Relaxed crystal structures

BaCd2As2 (I4/mmm), relaxed in r2SCAN:
{"group": "I4/mmm", "cell": {"a": 4.352, "c": 14.049}, "sites": [["Ba", "2a", 0, 0, 0], ["Cd", "4d", 0, 0.5, 0.25], ["As", "4e", 0, 0, 0.3735]]}

BaHg2As2 (I4/mmm), relaxed in r2SCAN:
{"group": "I4/mmm", "cell": {"a": 4.626, "c": 12.485}, "sites": [["Ba", "2a", 0, 0, 0], ["Hg", "4d", 0, 0.5, 0.25], ["As", "4e", 0, 0, 0.3988]]}

BaOs2As2 (I4/mmm), relaxed in PBEsol:
{"group": "I4/mmm", "cell": {"a": 4.125, "c": 12.311}, "sites": [["Ba", "2a", 0, 0, 0], ["Os", "4d", 0, 0.5, 0.25], ["As", "4e", 0, 0, 0.3549]]}

SrCu2As2 (I4/mmm), relaxed in PBEsol:
{"group": "I4/mmm", "cell": {"a": 4.139, "c": 10.737}, "sites": [["Sr", "2a", 0, 0, 0], ["Cu", "4d", 0, 0.5, 0.25], ["As", "4e", 0, 0, 0.3715]]}

CsCd2As2 (I4/mmm), relaxed in PBEsol:
{"group": "I4/mmm", "cell": {"a": 4.462, "c": 13.897}, "sites": [["Cs", "2a", 0, 0, 0], ["Cd", "4d", 0, 0.5, 0.25], ["As", "4e", 0, 0, 0.3645]]}
